Relaxed point defects in LiTe2In4As6Al3 (P-4m2)

Each is one defect in a periodic cell, named by the atoms that it adds and removes. Nearby atoms may have rearranged, and its site needn't be the most stable one. Unless it was free, the lattice is the bulk crystal's, which may come from another functional.

One Te vacancy (Al24As48In32Li8Te15), relaxed in r2SCAN+rVV10:
127
Lattice="8.4063 8.4063 0 -8.4063 8.4063 0 0 0 24.2997" pbc="T T T"
Li 0 8.305 0.078
Li -4.209 8.463 0.06
Li 4.209 8.463 0.06
Li -4.209 12.553 0.06
Li 4.209 12.553 0.06
Li 0 12.711 0.078
Te 0 6.097 1.706
Te -4.203 6.305 1.678
Te 4.203 6.305 1.678
Te 0 10.508 1.677
Te 0 14.919 1.706
Te -4.583 10.508 1.776
Te 4.583 10.508 1.776
In -1.486 2.102 3.442
In 1.486 2.102 3.442
In -2.252 10.508 3.395
In 2.252 10.508 3.395
In -2.12 6.254 3.505
In 2.12 6.254 3.505
In -6.286 6.356 3.505
In 6.286 6.356 3.505
As -2.114 8.418 4.994
As 2.114 8.418 4.994
As -2.114 12.598 4.994
As 2.114 12.598 4.994
As -2.067 4.155 5.054
As 2.067 4.155 5.054
As -6.339 8.455 5.054
As 6.339 8.455 5.054
Al -4.213 8.427 6.333
Al 0 8.432 6.32
Al 4.213 8.427 6.333
Al -4.213 12.589 6.333
Al 0 12.584 6.32
Al 4.213 12.589 6.333
Al 0 4.253 6.403
Al 0 16.763 6.403
As -4.203 6.305 7.643
As 4.203 6.305 7.643
As 0 2.102 7.681
As 0 6.358 7.694
As -4.197 10.508 7.682
As 0 10.508 7.67
As 4.197 10.508 7.682
As 0 14.658 7.694
In -2.098 2.102 9.247
In 2.098 2.102 9.247
In -6.29 6.289 9.241
In -2.116 6.32 9.241
In 2.116 6.32 9.241
In 6.29 6.289 9.241
In -2.098 10.508 9.25
In 2.098 10.508 9.25
As -2.104 4.211 10.815
As 2.104 4.211 10.815
As -6.302 8.399 10.815
As -2.106 8.41 10.83
As 2.106 8.41 10.83
As 6.302 8.399 10.815
As -2.106 12.606 10.83
As 2.106 12.606 10.83
Al -4.198 4.202 12.146
Al 0 4.207 12.134
Al 4.198 4.202 12.146
Al -4.208 8.408 12.146
Al 0 8.404 12.145
Al 4.208 8.408 12.146
Al 0 12.611 12.145
Al 0 16.809 12.134
As 0 2.102 13.459
As -4.203 6.305 13.469
As 0 6.302 13.468
As 4.203 6.305 13.469
As -4.209 10.508 13.473
As 0 10.508 13.469
As 4.209 10.508 13.473
As 0 14.713 13.468
In -2.095 2.102 15.042
In 2.095 2.102 15.042
In -6.305 6.305 15.039
In -2.101 6.304 15.039
In 2.101 6.304 15.039
In 6.305 6.305 15.039
In -2.103 10.508 15.04
In 2.103 10.508 15.04
As -2.103 4.205 16.619
As 2.103 4.205 16.619
As -6.304 8.405 16.619
As -2.099 8.405 16.617
As 2.099 8.405 16.617
As 6.304 8.405 16.619
As -2.099 12.611 16.617
As 2.099 12.611 16.617
Al 0 4.211 17.936
Al -4.199 8.405 17.937
Al 0 8.408 17.942
Al 4.199 8.405 17.937
Al -4.199 12.611 17.937
Al 0 12.607 17.942
Al 4.199 12.611 17.937
Al 0 16.805 17.936
As 0 2.102 19.247
As -4.203 6.305 19.27
As 0 6.309 19.272
As 4.203 6.305 19.27
As -4.179 10.508 19.259
As 0 10.508 19.271
As 4.179 10.508 19.259
As 0 14.707 19.272
In -2.102 6.322 20.844
In 2.102 6.322 20.844
In -6.295 10.508 20.797
In 6.295 10.508 20.797
In -2.102 14.694 20.844
In 2.102 14.694 20.844
In -2.091 10.508 20.858
In 2.091 10.508 20.858
Te -2.138 4.187 22.612
Te 2.138 4.187 22.612
Te -6.269 8.423 22.612
Te 6.269 8.423 22.612
Te -2.097 8.407 22.658
Te 2.097 8.407 22.658
Te -2.097 12.609 22.658
Te 2.097 12.609 22.658
Li 0 0.054 24.182
Li 0 4.149 24.182
